Relaxed point defects in In6S7 (P21/m)

Each is one defect in a periodic cell, named by the atoms that it adds and removes. Nearby atoms may have rearranged, and its site needn't be the most stable one. Unless it was free, the lattice is the bulk crystal's, which may come from another functional.

One interstitial H atom (HIn36S42, charge +1), loosely relaxed in r2SCAN:
79
Lattice="-9.1675 3.9062 0.0052 0 11.7186 0 3.5996 3.9062 -17.0121" pbc="T T T"
In 0.492 6.839 -16.485
S -4.136 10.755 -16.454
In 0.445 14.711 -16.455
S -4.228 14.783 -16.477
S -4.211 18.48 -16.481
In 0.46 10.703 -16.44
S -0.987 8.774 -15.473
S -0.973 12.705 -15.499
S -0.988 16.623 -15.467
In -5.739 8.769 -15.247
In -5.74 12.681 -15.24
In -5.515 16.583 -15.02
S 2.012 10.787 -14.46
S 2.015 14.557 -14.481
S 1.973 6.818 -14.428
S -4.201 8.761 -13.158
In -1.493 10.739 -13.156
S -4.201 12.689 -13.152
In -1.427 6.838 -13.145
In -1.454 14.623 -13.149
S -4.093 16.585 -12.978
In -5.004 10.718 -11.728
In -4.983 6.86 -11.642
In -4.988 14.589 -11.638
S 0.202 4.892 -11.419
S 0.207 8.804 -11.416
S 0.208 12.699 -11.417
In 1.65 2.942 -10.534
In 1.658 6.854 -10.527
In 1.651 10.756 -10.526
S -2.955 6.855 -10.009
S -2.969 10.739 -10.042
S -2.958 14.631 -10.015
In -1.277 4.89 -9.27
In -1.279 8.805 -9.269
In -1.284 12.692 -9.271
S -5.825 8.786 -8.602
S -5.832 12.685 -8.588
S -5.823 16.595 -8.591
S 0.274 2.937 -8.402
S 0.273 6.845 -8.395
S 0.275 10.753 -8.389
In -4.273 6.835 -7.71
In -4.276 10.739 -7.726
In -4.273 14.639 -7.705
S -2.592 4.884 -6.964
S -2.599 8.798 -6.954
S -2.594 12.695 -6.957
In -7.23 8.775 -6.489
In -7.225 12.692 -6.463
In -7.222 16.581 -6.469
S -5.768 6.833 -5.576
S -5.772 10.73 -5.581
S -5.766 14.641 -5.571
In -0.57 4.89 -5.308
In -0.568 8.813 -5.292
In -0.569 12.73 -5.303
S -1.365 2.95 -3.852
S -1.368 6.84 -3.878
In -4.227 8.799 -3.947
S -1.374 10.774 -3.873
In -4.09 4.869 -3.835
In -4.106 12.705 -3.814
S -7.512 4.931 -2.58
S -7.51 8.78 -2.572
S -7.544 12.719 -2.618
H -2.445 8.762 -1.874
In 0.152 2.943 -1.752
In 0.202 6.824 -1.84
In 0.2 10.8 -1.839
S -4.607 2.928 -1.509
S -4.571 6.809 -1.52
S -4.62 10.74 -1.508
S -1.581 8.775 -0.806
S -1.426 0.962 -0.55
In -6.042 4.889 -0.529
S -1.415 4.875 -0.545
In -6.025 8.737 -0.538
In -6.069 12.695 -0.535

One interstitial H atom (HIn36S42, charge -1), loosely relaxed in r2SCAN:
79
Lattice="-9.1675 3.9062 0.0052 0 11.7186 0 3.5996 3.9062 -17.0121" pbc="T T T"
In 0.543 6.794 -16.51
In 0.54 10.811 -16.518
S -4.078 14.629 -16.513
In 0.503 14.659 -16.49
S -4.152 10.801 -16.42
S -4.159 18.499 -16.436
S -0.928 12.705 -15.474
S -0.942 16.612 -15.485
S -0.773 8.805 -15.281
In -5.679 12.667 -15.287
In -5.69 16.639 -15.283
In -5.688 8.777 -15.23
S 2.065 10.745 -14.468
S 2.016 6.81 -14.419
S 1.971 14.67 -14.418
H 0.227 8.826 -14.325
In -1.572 6.696 -13.15
In -1.418 14.656 -13.232
S -4.182 8.769 -13.084
In -1.586 10.894 -13.139
S -4.19 12.677 -13.083
S -4.188 16.589 -13.077
In -4.989 6.811 -11.668
In -5.007 10.721 -11.676
In -4.967 14.63 -11.658
S 0.196 4.893 -11.401
S 0.181 8.803 -11.429
S 0.201 12.714 -11.403
In 1.652 10.748 -10.569
In 1.665 2.953 -10.518
In 1.638 6.871 -10.545
S -2.94 6.838 -10.02
S -2.95 10.75 -10.022
S -2.932 14.646 -10.005
In -1.279 8.805 -9.261
In -1.271 4.893 -9.24
In -1.267 12.701 -9.23
S -5.796 8.784 -8.604
S -5.806 12.689 -8.608
S -5.776 16.589 -8.63
S 0.309 2.942 -8.373
S 0.303 6.853 -8.383
S 0.315 10.752 -8.397
In -4.258 6.83 -7.701
In -4.252 10.754 -7.694
In -4.241 14.631 -7.697
S -2.582 8.796 -6.955
S -2.577 4.891 -6.94
S -2.569 12.693 -6.934
In -7.202 8.776 -6.48
In -7.214 12.682 -6.481
In -7.221 16.579 -6.528
S -5.781 6.812 -5.593
S -5.775 10.739 -5.582
S -5.764 14.643 -5.588
In -0.546 8.819 -5.256
In -0.525 4.894 -5.24
In -0.483 12.708 -5.157
S -1.443 2.963 -3.855
S -1.396 6.854 -3.869
In -4.094 4.876 -3.809
In -4.098 8.758 -3.769
S -1.45 10.74 -3.845
In -4.101 12.703 -3.799
S -7.699 4.902 -2.747
S -7.579 8.787 -2.639
S -7.571 12.714 -2.63
In 0.124 2.965 -1.762
In 0.165 6.844 -1.784
In 0.138 10.732 -1.781
S -4.586 2.898 -1.517
S -4.6 6.857 -1.503
S -4.614 10.734 -1.513
S -1.43 0.965 -0.555
In -6.171 4.875 -0.638
S -1.484 4.871 -0.607
S -1.49 8.776 -0.642
In -6.084 8.785 -0.515
In -6.073 12.689 -0.527

One interstitial H atom (HIn36S42, atomic moments summing to 0.6 μB), loosely relaxed in r2SCAN:
79
Lattice="-9.1675 3.9062 0.0052 0 11.7186 0 3.5996 3.9062 -17.0121" pbc="T T T"
In 0.492 6.845 -16.5
S -4.162 10.749 -16.451
S -4.163 14.684 -16.52
In 0.456 14.708 -16.453
S -4.165 18.53 -16.518
In 0.452 10.703 -16.445
S -0.957 8.776 -15.453
S -0.941 12.708 -15.481
S -0.977 16.626 -15.471
In -5.731 12.684 -15.25
In -5.735 8.78 -15.246
In -5.556 16.594 -15.067
S 2 10.761 -14.454
S 1.972 6.83 -14.431
S 1.99 14.612 -14.448
In -1.418 6.84 -13.177
In -1.477 10.737 -13.192
In -1.448 14.625 -13.185
S -4.193 8.766 -13.128
S -4.197 12.689 -13.128
S -4.114 16.583 -12.99
In -4.987 10.723 -11.712
In -4.972 6.848 -11.643
In -4.976 14.597 -11.638
S 0.206 4.893 -11.406
S 0.206 8.803 -11.405
S 0.206 12.7 -11.408
In 1.659 2.942 -10.54
In 1.668 6.854 -10.527
In 1.659 10.757 -10.533
S -2.942 6.849 -10.007
S -2.95 10.743 -10.032
S -2.942 14.639 -10.008
In -1.271 4.89 -9.254
In -1.277 8.802 -9.257
In -1.28 12.696 -9.256
S -5.807 8.788 -8.605
S -5.817 12.686 -8.587
S -5.802 16.591 -8.596
S 0.296 2.939 -8.394
S 0.296 6.843 -8.382
S 0.295 10.754 -8.384
In -4.259 6.832 -7.707
In -4.262 10.743 -7.717
In -4.253 14.639 -7.697
S -2.586 4.883 -6.948
S -2.593 8.798 -6.943
S -2.583 12.694 -6.945
In -7.246 8.774 -6.511
In -7.231 12.693 -6.473
In -7.233 16.58 -6.489
S -5.78 6.833 -5.597
S -5.787 10.725 -5.597
S -5.773 14.645 -5.583
In -0.551 4.885 -5.259
In -0.559 8.81 -5.267
In -0.549 12.729 -5.251
S -1.399 6.844 -3.874
In -4.24 8.786 -3.91
S -1.406 10.764 -3.866
S -1.417 2.95 -3.845
In -4.115 4.879 -3.812
In -4.113 12.696 -3.804
S -7.552 4.936 -2.649
S -7.541 8.765 -2.641
S -7.56 12.711 -2.641
In 0.141 2.943 -1.765
In 0.204 6.806 -1.848
H -2.427 8.752 -1.849
In 0.201 10.804 -1.847
S -4.615 2.916 -1.527
S -4.62 6.826 -1.505
S -4.618 10.744 -1.513
S -1.561 8.769 -0.774
S -1.444 0.965 -0.568
S -1.442 4.88 -0.568
In -6.079 4.868 -0.52
In -6.079 8.777 -0.513
In -6.083 12.694 -0.534
